Relaxed structures from a DFT study of O on C's site next to interstitial H in SiC (F-43m)

They can include metastable forms and reference structures, such as a clean host or a free molecule. Learned potentials proposed many of the starting structures, and made any amorphous part.

A periodic cell (C127HOSi128, charge +3), relaxed in HSE06:
257
Lattice="-8.6979 8.6979 8.6979 8.6979 -8.6979 8.6979 8.6979 8.6979 -8.6979" pbc="T T T"
Si 8.688 6.529 -6.522
C 11.943 5.411 -5.407
C 5.438 7.612 -5.437
Si 6.524 6.526 -4.351
Si 8.697 4.349 -4.345
Si 13.053 4.326 -4.319
Si 10.867 6.522 -4.323
Si 4.349 8.695 -4.349
C 7.611 3.262 -3.263
C 11.957 3.253 -3.252
C 5.439 5.439 -3.266
C 9.782 5.434 -3.257
C 3.262 7.611 -3.263
C 7.617 7.611 -3.268
C 5.436 9.789 -3.261
C 3.27 11.973 -3.248
Si 4.355 2.205 -2.198
Si 8.701 2.178 -2.177
Si 13.048 2.167 -2.166
Si 10.872 4.347 -2.167
Si 6.527 4.356 -2.179
Si 4.35 6.524 -2.177
Si 8.696 6.525 -2.17
Si 6.525 8.695 -2.177
Si 4.346 10.853 -2.174
C 3.245 1.117 -1.112
C 7.607 1.086 -1.085
C 11.959 1.085 -1.084
C 5.436 3.267 -1.091
C 9.783 3.26 -1.085
C 3.262 5.438 -1.089
C 7.61 5.437 -1.087
C 1.087 7.61 -1.087
C 5.439 7.611 -1.09
C 3.261 9.782 -1.088
C 1.097 11.969 -1.08
O 3.237 14.157 -1.065
Si 4.378 0.131 -0.071
Si 8.705 0.002 -0.001
Si 13.045 0 0.002
Si 17.386 0.002 0.005
Si 2.169 2.201 -0.002
Si 6.534 2.194 -0.007
Si 10.873 2.173 -0.001
Si -0.002 4.354 0.001
Si 4.35 4.358 -0.002
Si 8.699 4.352 -0.002
Si 2.174 6.523 0
Si 6.524 6.524 0
Si 0 8.693 0
Si 4.351 8.688 0
Si 2.173 10.849 -0.003
Si 6.533 10.86 0.01
Si 2.071 15.229 0.008
Si 4.418 12.963 0.082
C 7.608 -1.086 1.088
C 11.959 -1.085 1.089
C 1.111 1.07 1.079
C 5.435 1.097 1.088
C 9.784 1.087 1.088
C 14.136 1.087 1.089
C -1.081 3.256 1.087
C 3.262 3.267 1.086
C 7.611 3.265 1.089
C 11.96 3.26 1.087
C 1.085 5.437 1.089
C 5.437 5.438 1.088
C 9.785 5.436 1.087
C -1.087 7.611 1.088
C 3.262 7.61 1.087
C 7.61 7.612 1.087
C 1.088 9.786 1.086
C 5.435 9.785 1.085
C 3.251 11.968 1.078
C 1.094 14.114 1.071
C -1.084 16.306 1.085
Si 8.705 -2.176 2.176
Si 13.045 -2.173 2.174
Si 2.173 0.036 2.21
Si 6.526 -0.001 2.174
Si 10.872 -0.001 2.174
Si 15.217 0.002 2.176
Si 0.002 2.175 2.179
Si 4.35 2.196 2.177
Si 8.695 2.171 2.17
Si 13.047 2.174 2.171
Si -2.173 4.347 2.172
Si 10.87 4.346 2.164
Si 2.173 4.356 2.176
Si 6.523 4.353 2.173
Si 0 6.526 2.174
Si 4.348 6.523 2.175
Si 8.698 6.523 2.17
Si 2.175 8.693 2.174
Si 6.525 8.693 2.177
Si -0.003 10.868 2.174
Si 4.359 10.855 2.187
Si 2.167 13.033 2.192
Si 4.378 -2.245 2.306
C 1.111 -1.095 3.245
C 7.607 -3.259 3.26
C 11.959 -3.259 3.259
C 5.435 -1.086 3.272
C 9.784 -1.086 3.261
C -1.083 1.085 3.26
C 3.278 1.084 3.259
C 7.604 1.085 3.259
C 11.962 1.091 3.265
C -3.262 3.263 3.265
C 1.09 3.259 3.261
C 5.438 3.265 3.263
C 9.784 3.261 3.261
C -1.091 5.433 3.266
C 3.261 5.437 3.262
C 7.613 5.44 3.264
C -3.263 7.609 3.262
C 1.086 7.611 3.262
C 5.435 7.611 3.261
C -1.088 9.784 3.261
C 3.259 9.787 3.26
C -3.261 11.962 3.26
C 1.085 11.957 3.262
C 5.435 11.957 3.264
C -1.079 14.134 3.256
Si 13.048 -4.341 4.342
Si 10.873 -2.175 4.347
Si 0.002 0.004 4.349
Si 8.695 -0.005 4.346
Si -2.173 2.174 4.348
Si 6.518 2.173 4.348
Si 10.861 2.162 4.337
Si 8.684 4.337 4.335
Si 13.044 4.35 4.33
Si 4.346 4.353 4.35
Si -2.165 6.534 4.337
Si 2.176 6.525 4.349
Si 6.517 6.523 4.347
Si 10.871 6.52 4.325
Si 0.005 8.701 4.344
Si 8.695 8.698 4.345
Si -2.17 10.88 4.341
Si 8.701 -4.352 4.352
Si 6.534 -2.182 4.368
Si 4.35 0.003 4.37
Si 2.173 2.18 4.355
Si 0.003 4.35 4.35
Si 4.35 8.695 4.351
Si 2.174 10.868 4.355
Si 6.528 10.865 4.356
C 7.611 -5.437 5.437
C 11.957 -5.427 5.427
C 5.436 -3.265 5.441
C 9.783 -3.26 5.434
C 3.262 -1.088 5.441
C 7.611 -1.086 5.439
C 1.09 1.087 5.434
C 5.438 1.089 5.44
C 9.784 1.087 5.436
C -1.091 3.264 5.438
C 3.263 3.26 5.435
C 7.61 3.262 5.436
C 1.087 5.436 5.436
C 5.434 5.437 5.436
C 9.795 5.443 5.445
C -1.088 7.609 5.436
C 3.261 7.612 5.436
C 7.609 7.61 5.433
C -3.263 9.788 5.434
C 1.085 9.784 5.437
C 5.437 9.783 5.438
C -3.279 5.43 5.454
Si 10.786 4.265 6.44
Si -4.28 6.606 6.439
Si 8.697 -6.52 6.523
Si 6.527 -4.353 6.531
Si 10.872 -4.342 6.521
Si 4.35 -2.176 6.533
Si 8.699 -2.177 6.526
Si 2.173 0.002 6.531
Si 6.523 -0.001 6.527
Si 10.87 -0.01 6.52
Si 0.003 2.176 6.524
Si 4.346 2.175 6.527
Si 8.684 2.16 6.511
Si 2.176 4.35 6.524
Si 6.511 4.346 6.52
Si -2.159 4.351 6.525
Si 0.01 6.526 6.522
Si 4.346 6.524 6.524
Si 8.669 6.518 6.513
Si -2.154 8.717 6.502
Si 2.176 8.698 6.524
Si 6.52 8.696 6.525
C 5.439 -5.441 7.613
C 9.782 -5.431 7.609
C 3.262 -3.263 7.613
C 7.61 -3.261 7.612
C 1.085 -1.086 7.611
C 5.437 -1.086 7.613
C -1.091 1.092 7.607
C 3.261 1.088 7.612
C 7.613 1.09 7.614
C -3.279 3.279 7.605
C 1.087 3.262 7.61
C 5.434 3.261 7.611
C -1.09 5.438 7.612
C 3.261 5.436 7.611
C 7.606 5.434 7.609
C -3.282 7.613 7.621
C 1.086 7.611 7.611
C 5.436 7.611 7.611
C 9.792 7.595 7.59
Si 6.524 -6.526 8.7
Si 4.35 -4.352 8.698
Si 2.174 -2.174 8.697
Si 6.524 -2.175 8.698
Si 0 0 8.7
Si 4.348 0 8.698
Si 2.176 2.175 8.699
Si 6.517 2.173 8.697
Si 0.01 4.347 8.7
Si 4.346 4.349 8.699
Si 8.669 4.339 8.692
Si -2.144 6.526 8.7
Si 2.177 6.524 8.699
Si 6.512 6.524 8.698
H -4.513 7.092 9.268
C -5.418 7.55 9.724
C 5.439 -3.265 9.785
C 3.262 -1.088 9.785
C 1.087 1.087 9.785
C 5.435 1.087 9.786
C -1.088 3.262 9.783
C 3.261 3.261 9.786
C 7.609 3.259 9.784
C -3.282 5.446 9.787
C 1.086 5.437 9.785
C 5.436 5.437 9.785
Si 4.351 -2.175 10.862
Si 2.175 -0.001 10.867
Si 6.525 0.002 10.867
Si 0.005 2.17 10.875
Si 4.35 2.177 10.87
Si -2.154 4.328 10.891
Si 2.176 4.35 10.872
Si 6.52 4.35 10.87
C 3.261 -3.263 11.956
C 1.088 -1.088 11.961
C -1.088 1.086 11.959
C 3.259 1.086 11.961
C 1.086 3.263 11.958
Si 4.359 0.013 13.03
Si 2.174 2.18 13.042
C 3.251 -1.096 14.142
C 1.085 1.087 14.131
Si 2.167 0.017 15.207
C -1.079 1.081 16.308

A periodic cell (C127HOSi128, charge +1), relaxed in HSE06:
257
Lattice="-8.6979 8.6979 8.6979 8.6979 -8.6979 8.6979 8.6979 8.6979 -8.6979" pbc="T T T"
Si 8.659 6.531 -6.491
C 7.589 5.434 -5.422
C 5.429 7.617 -5.428
C 9.779 7.608 -5.436
Si 4.346 4.347 -4.343
Si 8.695 4.35 -4.349
Si 6.51 6.526 -4.338
Si 10.87 6.522 -4.349
Si 4.346 8.705 -4.34
C 3.261 3.258 -3.256
C 7.612 3.26 -3.262
C 11.959 3.267 -3.266
C 5.431 5.435 -3.255
C 9.783 5.436 -3.265
C 3.262 7.614 -3.256
C 7.607 7.613 -3.261
C 5.432 9.797 -3.255
C 3.247 12.011 -3.21
Si 4.352 2.174 -2.173
Si 8.708 2.181 -2.176
Si 13.044 2.181 -2.176
Si 2.175 4.348 -2.171
Si 6.524 4.348 -2.174
Si 10.873 4.352 -2.175
Si 4.347 6.524 -2.17
Si 8.697 6.523 -2.174
Si 2.172 8.698 -2.173
Si 6.525 8.701 -2.172
Si 4.352 10.879 -2.158
C 7.628 1.096 -1.085
C 11.96 1.093 -1.087
C 16.287 1.101 -1.09
C 5.437 3.259 -1.088
C 9.789 3.267 -1.087
C 3.26 5.436 -1.087
C 7.61 5.436 -1.087
C 5.437 7.614 -1.087
C 3.262 9.789 -1.087
H 1.838 14.135 -1.086
Si 8.713 0.006 0.001
Si 13.043 0.006 0.003
Si 17.357 0.032 0.008
Si 2.172 2.175 -0.001
Si 6.525 2.171 -0.003
Si 10.875 2.18 0.001
Si 15.208 2.186 0.003
Si -0.001 4.349 0
Si 4.347 4.348 -0.004
Si 8.697 4.349 0
Si 2.175 6.524 -0.003
Si 6.524 6.524 -0.001
Si 10.873 6.52 0.001
Si 4.352 8.698 -0.001
Si 2.174 10.87 -0.01
Si 1.983 15.271 0.05
C 3.27 12.017 1.03
C 7.631 -1.081 1.093
C 11.96 -1.08 1.094
C 16.294 -1.081 1.093
C 1.081 1.087 1.085
C 5.432 1.074 1.081
C 9.792 1.093 1.091
C 14.127 1.095 1.093
C -1.091 3.263 1.089
C 3.262 3.258 1.082
C 7.607 3.259 1.086
C 11.96 3.267 1.091
C 1.091 5.436 1.082
C 5.431 5.437 1.08
C 9.783 5.436 1.09
C -1.086 7.611 1.088
C 3.261 7.615 1.082
C 7.612 7.612 1.088
C 1.089 9.794 1.084
C 5.441 9.79 1.082
C 1.035 14.124 1.132
Si 8.713 -2.173 2.18
Si 13.043 -2.171 2.18
Si 2.161 -0.012 2.163
Si 6.526 -0.004 2.171
Si 10.874 0.009 2.183
Si 15.209 0.007 2.182
Si -0.003 2.177 2.177
Si 4.346 2.167 2.165
Si 8.695 2.172 2.172
Si 13.044 2.184 2.182
Si 2.178 4.348 2.169
Si 6.511 4.346 2.164
Si -2.173 4.352 2.178
Si 10.87 4.35 2.174
Si 0.01 6.525 2.167
Si 4.346 6.525 2.168
Si 8.695 6.522 2.175
Si -2.174 8.697 2.176
Si 2.176 8.703 2.167
Si 6.524 8.699 2.174
Si -0.004 10.873 2.174
Si 4.358 10.89 2.157
Si 2.174 13.057 2.176
C 5.432 -1.094 3.249
C 3.26 1.069 3.244
C 7.589 5.439 3.248
C 3.263 9.805 3.242
C 7.628 -3.26 3.27
C 11.96 -3.262 3.267
C 9.792 -1.084 3.267
C -1.09 1.089 3.264
C 7.608 1.085 3.26
C 11.958 1.105 3.28
C -3.266 3.268 3.274
C 1.094 3.258 3.256
C 5.429 3.256 3.254
C 9.779 3.264 3.262
C -1.07 5.434 3.253
C 3.263 5.436 3.256
C -3.257 7.605 3.267
C 1.094 7.615 3.256
C 5.429 7.616 3.254
C 9.787 7.607 3.27
C -1.086 9.785 3.262
C -3.269 11.954 3.269
C 1.089 11.963 3.253
Si 4.352 -4.348 4.349
Si 6.525 -2.177 4.346
Si 4.346 -0.009 4.342
Si 8.695 -0.003 4.346
Si 2.176 2.166 4.34
Si 6.511 2.167 4.342
Si 0.015 4.348 4.343
Si 4.345 4.346 4.343
Si 8.66 4.341 4.318
Si -2.142 6.527 4.331
Si 2.18 6.526 4.343
Si 6.508 6.526 4.341
Si 10.872 6.513 4.347
Si 0.011 8.703 4.344
Si 4.347 8.709 4.338
Si 8.694 8.697 4.349
Si -2.174 10.871 4.35
Si 2.176 10.879 4.344
Si 8.708 -4.351 4.356
Si 10.875 -2.174 4.354
Si -0.003 0.002 4.352
Si -2.172 2.178 4.352
Si 10.859 2.186 4.361
Si -4.346 4.365 4.356
Si -4.34 8.68 4.367
C 7.612 -5.437 5.435
C 5.437 -3.262 5.433
C 9.789 -3.261 5.441
C 3.262 -1.093 5.432
C 7.607 -1.088 5.434
C 1.094 1.082 5.433
C 5.429 1.079 5.43
C 9.779 1.088 5.439
C -1.067 3.255 5.43
C 3.262 3.254 5.429
C 7.597 3.256 5.43
C -3.214 5.431 5.417
C 1.096 5.436 5.432
C 5.43 5.436 5.433
C 9.734 5.447 5.392
C -1.071 7.614 5.432
C 3.263 7.618 5.429
C 7.59 7.618 5.428
C -3.257 9.78 5.442
C 1.094 9.791 5.432
C 5.429 9.793 5.431
C -5.428 7.553 5.494
Si 8.695 -6.524 6.524
Si 6.524 -4.348 6.523
Si 4.347 -2.179 6.523
Si 8.697 -2.175 6.523
Si 2.178 -0.006 6.523
Si 6.511 -0.011 6.521
Si 8.66 2.143 6.516
Si 0.015 2.169 6.522
Si 4.345 2.168 6.52
Si -2.133 4.341 6.515
Si 2.18 4.346 6.521
Si 6.511 4.346 6.52
Si 10.684 4.3 6.475
Si -4.202 6.539 6.507
Si 0.016 6.527 6.52
Si 4.345 6.526 6.52
Si 8.661 6.536 6.511
Si -6.524 8.7 6.533
Si -2.142 8.716 6.52
Si 2.18 8.703 6.521
Si 6.508 8.706 6.521
C 5.431 -5.429 7.61
C 9.783 -5.439 7.611
C 3.26 -3.262 7.611
C 7.61 -3.262 7.611
C 1.091 -1.092 7.61
C 5.431 -1.094 7.611
C 9.783 -1.084 7.61
C -1.07 1.078 7.609
C 3.263 1.082 7.611
C 7.589 1.073 7.613
C -3.214 3.242 7.606
C 9.734 3.218 7.621
C 1.096 3.258 7.611
C 5.43 3.258 7.61
O -4.889 5.434 7.609
C -1.068 5.436 7.611
C 3.263 5.436 7.611
C 7.604 5.436 7.611
C -3.214 7.629 7.616
C 1.096 7.614 7.61
C 5.43 7.614 7.611
C 9.732 7.656 7.6
C -5.436 9.781 7.611
Si 4.347 -4.345 8.699
Si 6.524 -2.175 8.698
Si 0.01 -0.007 8.7
Si 4.346 -0.006 8.699
Si 8.695 0 8.697
Si -2.142 2.156 8.701
Si 2.18 2.169 8.701
Si 6.508 2.167 8.701
Si -4.203 4.332 8.714
Si 0.016 4.346 8.701
Si 4.345 4.346 8.701
Si 8.661 4.337 8.711
Si -2.133 6.531 8.706
Si 2.18 6.526 8.701
Si 6.511 6.527 8.701
Si -4.347 8.691 8.682
C -5.451 7.558 9.733
C 5.437 -3.261 9.788
C 3.261 -1.093 9.789
C 1.094 1.081 9.79
C 5.429 1.08 9.79
C -1.071 3.258 9.789
C 3.263 3.254 9.793
C 7.59 3.254 9.793
C -3.214 5.441 9.804
C 1.096 5.436 9.789
C 5.43 5.437 9.789
Si 4.352 -2.176 10.873
Si 2.176 -0.007 10.878
Si 0.011 2.169 10.877
Si 4.347 2.164 10.883
Si -2.142 4.345 10.89
Si 2.18 4.346 10.878
Si 6.508 4.346 10.88
Si -4.347 6.507 10.865
C 3.262 -3.262 11.964
C -1.086 1.087 11.959
C 3.263 1.067 11.98
C -3.257 3.267 11.954
C 1.094 3.257 11.966
C -5.436 5.436 11.956
Si -2.174 2.175 13.046
Si 2.176 2.169 13.054
C 1.089 1.079 14.137

A periodic cell (C127HOSi128, charge +3), relaxed in DD-r2SCAN (15.3% exact exchange):
257
Lattice="-8.6886 8.6886 8.6886 8.6886 -8.6886 8.6886 8.6886 8.6886 -8.6886" pbc="T T T"
Si 8.678 6.522 -6.514
C 11.93 5.406 -5.402
C 5.431 7.604 -5.431
Si 8.687 4.345 -4.341
Si 13.038 4.321 -4.314
Si 6.516 6.519 -4.346
Si 10.855 6.515 -4.318
Si 4.343 8.685 -4.344
C 7.602 3.259 -3.26
C 5.433 5.433 -3.263
C 9.771 5.429 -3.254
C 7.608 7.603 -3.264
C 5.429 9.778 -3.257
C 11.944 3.249 -3.249
C 3.264 11.961 -3.244
Si 4.35 2.202 -2.195
Si 8.692 2.176 -2.175
Si 13.033 2.165 -2.164
Si 10.859 4.342 -2.165
Si 6.519 4.352 -2.176
Si 4.345 6.516 -2.175
Si 8.686 6.518 -2.167
Si 6.517 8.686 -2.174
Si 4.34 10.842 -2.171
C 3.242 1.115 -1.111
C 7.599 1.085 -1.084
C 11.945 1.083 -1.083
C 5.43 3.263 -1.09
C 9.772 3.256 -1.084
C 14.121 3.253 -1.084
C 3.258 5.432 -1.088
C 7.602 5.432 -1.086
C 11.946 5.429 -1.084
C 1.085 7.602 -1.086
C 5.432 7.602 -1.089
C 3.257 9.771 -1.087
C 1.095 11.956 -1.08
O 3.232 14.143 -1.062
Si 4.373 0.131 -0.072
Si 8.695 0.002 -0.002
Si 13.03 0 0.002
Si 17.366 0.002 0.006
Si 2.166 2.198 -0.001
Si 6.526 2.191 -0.008
Si 10.86 2.171 -0.001
Si 15.205 2.17 0.003
Si -0.002 4.349 0.001
Si 8.689 4.347 -0.002
Si 13.033 4.341 0
Si 4.345 4.353 -0.002
Si 2.171 6.516 0
Si 6.517 6.516 0
Si -0.001 8.684 0
Si 4.345 8.678 0
Si 2.17 10.838 -0.004
Si 6.525 10.848 0.011
Si 2.068 15.212 0.008
Si 4.413 12.948 0.083
C 7.598 -1.086 1.086
C 11.946 -1.084 1.088
C 1.108 1.07 1.079
C 5.427 1.095 1.086
C 9.772 1.085 1.087
C 14.12 1.085 1.088
C -1.081 3.252 1.087
C 3.257 3.263 1.085
C 7.602 3.261 1.087
C 11.946 3.256 1.086
C 1.083 5.431 1.088
C 5.431 5.432 1.087
C 9.773 5.43 1.086
C -1.087 7.603 1.087
C 3.258 7.602 1.086
C 7.602 7.603 1.086
C 1.086 9.776 1.085
C 5.428 9.774 1.085
C 3.247 11.955 1.077
C 1.093 14.099 1.069
C -1.084 16.289 1.084
Si 8.695 -2.174 2.174
Si 13.03 -2.17 2.172
Si 2.168 0.037 2.209
Si 6.518 -0.001 2.171
Si 10.859 -0.001 2.171
Si 15.2 0.002 2.174
Si 0.001 2.174 2.177
Si 4.344 2.193 2.175
Si 8.685 2.169 2.167
Si 13.032 2.172 2.169
Si 6.515 4.348 2.171
Si 10.858 4.341 2.162
Si 2.17 4.352 2.174
Si -0.001 6.519 2.172
Si 4.343 6.516 2.173
Si 8.688 6.516 2.168
Si 2.172 8.684 2.171
Si 6.518 8.683 2.175
Si 4.354 10.843 2.186
Si -0.003 10.857 2.171
Si 2.164 13.019 2.189
Si 4.373 -2.244 2.303
C 1.108 -1.093 3.242
C 7.599 -3.257 3.257
C 11.945 -3.255 3.256
C 5.427 -1.087 3.268
C 9.772 -1.085 3.258
C -1.083 1.085 3.257
C 3.273 1.083 3.256
C 7.595 1.083 3.256
C 11.948 1.09 3.262
C -3.26 3.26 3.262
C 1.087 3.256 3.258
C 5.431 3.261 3.259
C 9.773 3.257 3.258
C -1.091 5.427 3.263
C 3.257 5.431 3.259
C 7.604 5.433 3.261
C 11.946 5.429 3.255
C 1.085 7.603 3.258
C 5.429 7.603 3.258
C -1.087 9.774 3.257
C 3.255 9.776 3.257
C 7.602 9.773 3.258
C 1.084 11.944 3.258
C 5.429 11.944 3.261
C -1.079 14.119 3.252
Si 8.692 -4.348 4.348
Si 13.034 -4.336 4.337
Si 10.86 -2.173 4.343
Si 0.001 0.005 4.346
Si 8.685 -0.005 4.341
Si -2.172 2.172 4.344
Si 6.51 2.17 4.343
Si 10.848 2.159 4.332
Si 0.002 4.346 4.346
Si 4.341 4.348 4.345
Si 8.673 4.332 4.33
Si 13.029 4.346 4.326
Si -2.163 6.527 4.332
Si 2.173 6.518 4.344
Si 6.509 6.516 4.343
Si 10.859 6.513 4.321
Si 0.005 8.692 4.339
Si 4.345 8.686 4.347
Si 8.685 8.688 4.341
Si -2.168 10.868 4.336
Si 2.171 10.856 4.35
Si 6.526 -2.18 4.363
Si 4.344 0.002 4.365
Si 2.169 2.179 4.351
Si 6.521 10.853 4.352
C 7.602 -5.432 5.431
C 11.944 -5.421 5.422
C 5.43 -3.262 5.435
C 9.772 -3.256 5.429
C 3.257 -1.087 5.435
C 7.602 -1.085 5.433
C 11.946 -1.086 5.429
C 1.087 1.086 5.429
C 5.431 1.087 5.434
C 9.773 1.085 5.43
C -1.091 3.261 5.433
C 3.259 3.257 5.429
C 7.6 3.258 5.43
C -3.276 5.425 5.448
C 1.085 5.43 5.431
C 5.428 5.431 5.43
C 9.784 5.436 5.44
C -1.088 7.601 5.43
C 3.256 7.604 5.43
C 7.601 7.601 5.428
C -3.26 9.777 5.427
C 1.084 9.773 5.431
C 5.431 9.772 5.433
Si 10.772 4.259 6.432
Si -4.275 6.599 6.432
Si 8.687 -6.513 6.517
Si 6.519 -4.349 6.524
Si 10.859 -4.337 6.514
Si 4.345 -2.174 6.526
Si 8.689 -2.175 6.519
Si 2.17 0.002 6.524
Si 6.515 -0.002 6.52
Si 10.858 -0.01 6.514
Si 0.002 2.174 6.518
Si 4.341 2.173 6.52
Si 8.673 2.157 6.504
Si -2.158 4.346 6.519
Si 2.173 4.345 6.518
Si 6.503 4.341 6.513
Si 0.009 6.519 6.515
Si 4.341 6.517 6.517
Si 8.659 6.51 6.507
Si -2.152 8.708 6.495
Si 2.174 8.689 6.517
Si 6.512 8.686 6.518
C 9.771 -5.426 7.601
C 7.602 -3.258 7.604
C 1.083 -1.084 7.603
C 5.431 -1.085 7.605
C -1.091 1.091 7.6
C 3.257 1.086 7.604
C 7.604 1.088 7.605
C -3.276 3.276 7.597
C 1.085 3.258 7.602
C 5.428 3.258 7.603
C -1.089 5.432 7.604
C 3.257 5.431 7.603
C 7.597 5.428 7.6
C -3.279 7.604 7.612
C 1.084 7.603 7.603
C 5.429 7.603 7.603
C 9.781 7.585 7.583
Si 2.171 -2.172 8.688
Si 6.517 -2.173 8.689
Si -0.001 -0.001 8.691
Si 4.343 0 8.688
Si 2.173 2.172 8.69
Si 6.509 2.17 8.688
Si 0.009 4.342 8.691
Si 4.341 4.345 8.689
Si 8.659 4.334 8.683
Si -2.143 6.518 8.691
Si 2.174 6.517 8.689
Si 6.505 6.516 8.689
H -4.511 7.095 9.266
C -5.417 7.542 9.715
C 5.432 -3.261 9.775
C 3.258 -1.087 9.774
C 1.085 1.086 9.775
C 5.429 1.086 9.775
C -1.088 3.258 9.773
C 3.256 3.258 9.776
C 7.601 3.256 9.773
C -3.279 5.439 9.776
C 1.084 5.431 9.775
C 5.429 5.431 9.775
Si 6.517 -4.346 10.858
Si 4.345 -2.172 10.851
Si 2.172 -0.001 10.856
Si 6.518 0.002 10.855
Si 0.005 2.167 10.864
Si 4.345 2.175 10.858
Si -2.152 4.323 10.88
Si 2.174 4.345 10.861
Si 6.512 4.346 10.858
C 1.086 -1.088 11.949
C 5.428 -1.088 11.947
C 3.255 1.084 11.949
C 1.084 3.258 11.946
C 5.431 3.26 11.945
Si 4.354 0.013 13.015
Si 2.171 2.177 13.029
C 3.247 -1.096 14.127
C 1.084 1.085 14.117
Si 2.164 0.016 15.191
C -1.079 1.08 16.291
